Relaxed structures: Pnma PdSi(101) on R3m BaTiO3(11-20)

4 cells of PdSi(101) on 5 of BaTiO3(11-20), with [010] along [2-201]; the film is strained by +3.7% and −3.7% in the plane and +0.0% along its normal. The learned potential PET-MAD placed the film on the substrate, for up to three pairs of terminations. DFT then relaxed up to 6 Å on each side of the interface, with the rest of the substrate held and the rest of the film rigid, and the same atoms of each slab alone.

The interface (35 Ba, 105 O, 48 Pd, 48 Si and 35 Ti atoms), relaxed in r2SCAN+rVV10:
271
Lattice="-3.9862 5.6645 0 -12.0353 -11.3289 0 0 0 46.08" pbc="T T F"
O -14.062 -7.097 7.055
O -10.06 -7.097 7.055
O -10.045 -1.433 7.055
O -6.043 -1.433 7.055
O -2.042 -1.433 7.055
Ba -12.039 -5.687 8.087
Ba -8.038 -5.687 8.087
Ba -8.023 -0.022 8.087
Ba -4.021 -0.022 8.087
Ba -4.006 5.642 8.087
O -12.076 -8.662 8.23
O -12.061 -2.998 8.23
O -8.06 -2.998 8.23
O -4.058 -2.998 8.23
O -4.043 2.667 8.23
Ti -14.033 -8.298 8.31
Ti -10.031 -8.298 8.31
Ti -10.016 -2.633 8.31
Ti -6.014 -2.634 8.31
Ti -5.999 3.031 8.31
O -14.064 -4.42 9.571
O -10.063 -4.42 9.571
O -6.061 -4.42 9.571
O -6.046 1.244 9.571
O -2.044 1.244 9.571
O -14.067 -7.171 9.722
O -10.065 -7.171 9.722
O -10.05 -1.506 9.722
O -6.048 -1.506 9.722
O -2.047 -1.506 9.722
O -12.096 -5.716 11.032
O -8.095 -5.716 11.032
Ti -13.964 -5.585 11.029
Ti -9.962 -5.585 11.029
Ti -5.96 -5.585 11.029
O -8.079 -0.052 11.032
O -4.078 -0.052 11.032
O -0.076 -0.052 11.032
Ti -5.945 0.079 11.029
Ti -1.944 0.079 11.029
Ba -12.031 -8.506 11.085
Ba -12.015 -2.841 11.085
Ba -8.014 -2.841 11.085
Ba -4.012 -2.841 11.085
Ba -3.997 2.823 11.085
O -14.06 -4.327 12.45
O -10.059 -4.327 12.45
O -6.057 -4.327 12.45
O -6.042 1.338 12.45
O -2.04 1.338 12.45
O -14.068 -7.159 12.485
O -10.066 -7.159 12.485
O -10.051 -1.495 12.485
O -6.049 -1.495 12.485
O -2.048 -1.495 12.485
O -12.096 -8.558 13.881
Ti -13.99 -8.443 13.881
Ti -9.989 -8.443 13.881
Ba -12.023 -5.668 13.881
Ba -8.021 -5.668 13.881
O -12.08 -2.893 13.881
O -8.079 -2.893 13.881
O -4.077 -2.893 13.881
Ti -9.973 -2.778 13.881
Ti -5.972 -2.778 13.881
Ba -8.006 -0.004 13.881
Ba -4.004 -0.004 13.881
O -4.062 2.771 13.881
Ti -5.956 2.886 13.881
Ba -3.989 5.661 13.881
O -14.068 -7.159 15.277
O -10.066 -7.159 15.277
O -14.06 -4.327 15.312
O -10.059 -4.327 15.312
O -6.057 -4.327 15.312
O -10.051 -1.495 15.277
O -6.049 -1.495 15.277
O -2.048 -1.495 15.277
O -6.042 1.338 15.312
O -2.04 1.338 15.312
Ba -12.03 -8.5 16.708
O -12.088 -5.725 16.708
O -8.087 -5.725 16.708
Ti -13.983 -5.61 16.708
Ti -9.981 -5.61 16.708
Ti -5.979 -5.61 16.708
Ba -12.015 -2.836 16.708
Ba -8.013 -2.836 16.708
Ba -4.012 -2.836 16.708
O -8.071 -0.061 16.708
O -4.07 -0.061 16.708
O -0.068 -0.061 16.708
Ti -5.964 0.054 16.708
Ti -1.962 0.054 16.708
Ba -3.997 2.829 16.708
O -14.068 -7.159 18.139
O -10.066 -7.159 18.139
O -14.06 -4.327 18.104
O -10.059 -4.327 18.104
O -6.057 -4.327 18.104
O -10.051 -1.495 18.139
O -6.049 -1.495 18.139
O -2.048 -1.495 18.139
O -6.042 1.338 18.104
O -2.04 1.338 18.104
O -12.096 -8.558 19.535
Ti -13.99 -8.443 19.535
Ti -9.989 -8.443 19.535
Ba -12.023 -5.668 19.535
Ba -8.021 -5.668 19.535
O -12.08 -2.893 19.535
O -8.079 -2.893 19.535
O -4.077 -2.893 19.535
Ti -9.973 -2.778 19.535
Ti -5.972 -2.778 19.535
Ba -8.006 -0.004 19.535
Ba -4.004 -0.004 19.535
O -4.062 2.771 19.535
Ti -5.956 2.886 19.535
Ba -3.989 5.661 19.535
O -14.066 -7.161 20.907
O -10.064 -7.129 20.939
O -6.053 -1.504 20.93
O -2.045 -1.508 20.923
O -14.06 -4.301 21.015
O -10.057 -4.306 21.031
O -6.052 -4.329 21.017
O -10.056 -1.479 20.952
O -6.037 1.326 21.004
O -2.042 1.335 21.003
Ba -8.021 -2.896 22.312
Ba -3.97 -2.878 22.29
Ti -9.954 -0.004 22.33
Ba -3.988 2.81 22.325
Ba -12.039 -8.515 22.356
O -12.095 -5.713 22.403
Ti -9.984 -5.657 22.37
O -8.107 -5.733 22.404
Ti -13.979 -5.593 22.417
Ba -12.053 -2.872 22.361
O -8.089 -0.091 22.397
O -4.073 -0.092 22.377
O -0.078 -0.066 22.385
Ti -5.93 0.031 22.361
Ti -1.94 0.059 22.383
O -14.076 -7.199 23.667
O -10.08 -7.185 23.726
O -6.032 -1.591 23.701
O -2.047 -1.535 23.725
O -10.047 -1.547 23.757
O -2.055 1.244 23.847
O -6.092 -4.486 23.884
O -14.092 -4.418 23.878
O -10.085 -4.408 23.922
O -6.033 1.176 23.863
Ti -5.912 -2.882 24.931
O -4.064 -3.108 25.031
Ti -9.993 -2.811 25.01
Ti -14.044 -8.32 25.087
O -8.097 -2.994 25.141
O -4.061 2.671 25.117
Ti -5.959 2.916 25.075
O -12.114 -8.586 25.173
Ti -10.049 -8.3 25.166
O -12.086 -2.933 25.177
Ba -7.954 -0.147 25.319
Ba -3.984 -0.038 25.312
Ba -12.11 -5.651 25.429
Ba -8.019 -5.713 25.438
Ba -0.102 -0.005 25.386
O -14.203 -7.062 26.308
O -10.059 -7.036 26.408
O -5.868 -1.695 26.395
O -2.188 -1.629 26.424
O -9.996 -1.581 26.518
Si -5.427 -2.207 27.928
Si -10.001 -1.584 28.19
Pd -10.224 -5.956 28.395
Pd -3.149 -1.621 28.449
Pd -12.549 -9.628 28.476
Pd -14.584 -6.688 28.499
Pd -5.81 -4.692 28.503
Si -14.101 -4.308 28.544
Pd -11.985 -3.076 28.512
Pd -5.166 0.994 28.522
Pd -7.671 -2.438 28.628
Si -7.422 0.047 28.69
Si -12.234 -7.249 28.756
Si -3.002 2.121 28.931
Si -8.168 -4.792 29.096
Si -1.014 -0.563 29.235
Si -8.793 -7.116 30.02
Si -10.742 -4.325 30.018
Si -5.832 2.75 30.023
Si -3.813 -0.091 30.106
Si -11.726 -9.048 30.687
Si -13.734 -6.167 30.677
Si -8.725 0.911 30.703
Si -6.772 -1.922 30.755
Pd -13.323 -3.821 30.938
Pd -3.708 3.8 30.914
Pd -11.274 -6.689 30.951
Pd -6.854 -5.891 31.002
Pd -8.815 -3.221 31.045
Pd -4.292 -2.416 30.973
Pd -6.296 0.396 31.002
Pd -1.799 1.098 30.984
Pd -13.326 -7.876 32.51
Pd -8.863 -7.188 32.512
Pd -15.336 -5.083 32.5
Pd -10.871 -4.363 32.513
Pd -6.301 -3.611 32.537
Pd -8.345 -0.808 32.513
Pd -5.816 2.73 32.513
Pd -3.831 -0.117 32.554
Si -10.403 -2.007 32.693
Si -1.376 -0.613 32.73
Si -8.394 -4.848 32.772
Si -3.372 2.231 32.784
Si -11.298 -6.703 33.364
Si -13.291 -3.871 33.364
Si -4.283 -2.455 33.364
Si -6.276 0.378 33.364
Si -12.002 -9.081 34.219
Si -13.995 -6.249 34.219
Si -6.981 -2 34.219
Si -8.974 0.832 34.219
Si -7.89 -6.677 34.803
Si -9.883 -3.845 34.803
Si -2.869 0.404 34.803
Si -4.862 3.236 34.803
Pd -9.954 -7.905 35.056
Pd -11.947 -5.072 35.056
Pd -7.426 -4.337 35.053
Pd -9.419 -1.505 35.053
Pd -4.933 -0.824 35.056
Pd -0.412 -0.089 35.053
Pd -6.926 2.008 35.056
Pd -2.405 2.743 35.053
Pd -11.989 -9.099 36.605
Pd -13.982 -6.267 36.605
Pd -9.51 -5.53 36.567
Pd -11.504 -2.698 36.567
Pd -6.968 -2.018 36.605
Pd -2.496 -1.282 36.567
Pd -8.961 0.814 36.605
Pd -4.489 1.551 36.567
Si -11.588 -6.764 36.931
Si -13.581 -3.932 36.931
Si -4.574 -2.516 36.931
Si -6.567 0.316 36.931
Si -7.504 -4.386 37.517
Si -9.497 -1.554 37.517
Si -0.489 -0.138 37.517
Si -2.483 2.694 37.517
Si -8.241 -6.727 38.422
Si -10.234 -3.895 38.422
Si -3.22 0.353 38.422
Si -5.213 3.185 38.422
Si -11.085 -8.66 38.988
Si -13.078 -5.828 38.988
Si -6.064 -1.58 38.988
Si -8.057 1.253 38.988
Pd -10.664 -6.275 39.06
Pd -6.176 -5.569 39.056
Pd -12.657 -3.443 39.06
Pd -8.169 -2.737 39.056
Pd -3.65 -2.027 39.06
Pd -5.643 0.805 39.06
Pd -1.155 1.511 39.056
Pd -3.148 4.343 39.056

The strained slab of Pnma PdSi(101) alone (48 Pd and 48 Si atoms), relaxed in r2SCAN+rVV10:
96
Lattice="-3.9862 5.6645 0 -12.0353 -11.3289 0 0 0 24" pbc="T T F"
Pd -12.576 -9.478 6.7
Pd -14.572 -6.638 6.699
Pd -10.098 -5.923 6.728
Pd -5.574 -5.222 6.7
Pd -12.089 -3.085 6.727
Pd -7.561 -2.398 6.701
Pd -3.082 -1.673 6.728
Pd -5.077 1.157 6.727
Si -12.193 -7.097 6.776
Si -14.182 -4.258 6.775
Si -5.176 -2.84 6.776
Si -7.175 -0.014 6.778
Si -8.018 -4.785 7.315
Si -10.007 -1.951 7.311
Si -1.006 -0.533 7.322
Si -2.997 2.296 7.312
Si -8.79 -7.115 8.277
Si -10.782 -4.283 8.275
Si -3.766 -0.035 8.275
Si -5.76 2.795 8.275
Si -11.718 -8.989 8.875
Si -13.713 -6.158 8.875
Si -6.698 -1.909 8.876
Si -8.69 0.922 8.875
Pd -11.319 -6.647 9.18
Pd -6.764 -5.981 9.193
Pd -13.309 -3.816 9.18
Pd -8.76 -3.145 9.193
Pd -4.304 -2.4 9.179
Pd -6.296 0.433 9.18
Pd -1.748 1.106 9.193
Pd -3.736 3.931 9.191
Pd -13.336 -7.862 10.737
Pd -8.858 -7.171 10.738
Pd -15.33 -5.031 10.735
Pd -10.85 -4.34 10.738
Pd -6.322 -3.615 10.736
Pd -8.315 -0.782 10.737
Pd -3.836 -0.093 10.737
Pd -5.83 2.742 10.737
Si -8.389 -4.83 10.967
Si -10.383 -1.999 10.969
Si -1.375 -0.583 10.967
Si -3.369 2.249 10.97
Si -11.298 -6.683 11.576
Si -13.291 -3.851 11.576
Si -4.284 -2.435 11.576
Si -6.277 0.397 11.576
Si -12.003 -9.061 12.43
Si -13.996 -6.229 12.43
Si -6.982 -1.981 12.43
Si -8.975 0.852 12.43
Si -7.891 -6.657 13.015
Si -9.884 -3.825 13.015
Si -2.87 0.423 13.015
Si -4.863 3.256 13.015
Pd -9.955 -7.885 13.267
Pd -11.948 -5.053 13.267
Pd -7.427 -4.318 13.264
Pd -9.42 -1.485 13.264
Pd -4.934 -0.804 13.267
Pd -0.412 -0.069 13.264
Pd -6.927 2.028 13.267
Pd -2.406 2.763 13.264
Pd -11.99 -9.079 14.817
Pd -13.983 -6.247 14.817
Pd -9.511 -5.51 14.778
Pd -11.504 -2.678 14.778
Pd -6.969 -1.999 14.817
Pd -2.497 -1.262 14.778
Pd -8.962 0.834 14.817
Pd -4.49 1.57 14.778
Si -11.589 -6.745 15.142
Si -13.582 -3.913 15.142
Si -4.574 -2.496 15.142
Si -6.568 0.336 15.142
Si -7.504 -4.367 15.728
Si -9.497 -1.534 15.728
Si -0.49 -0.118 15.728
Si -2.483 2.714 15.728
Si -8.242 -6.708 16.634
Si -10.235 -3.876 16.634
Si -3.22 0.373 16.634
Si -5.214 3.205 16.634
Si -11.085 -8.64 17.199
Si -13.079 -5.808 17.199
Si -6.064 -1.56 17.199
Si -8.057 1.272 17.199
Pd -10.665 -6.256 17.271
Pd -6.177 -5.55 17.267
Pd -12.658 -3.423 17.271
Pd -8.17 -2.718 17.267
Pd -3.65 -2.007 17.271
Pd -5.643 0.825 17.271
Pd -1.156 1.531 17.267
Pd -3.149 4.363 17.267
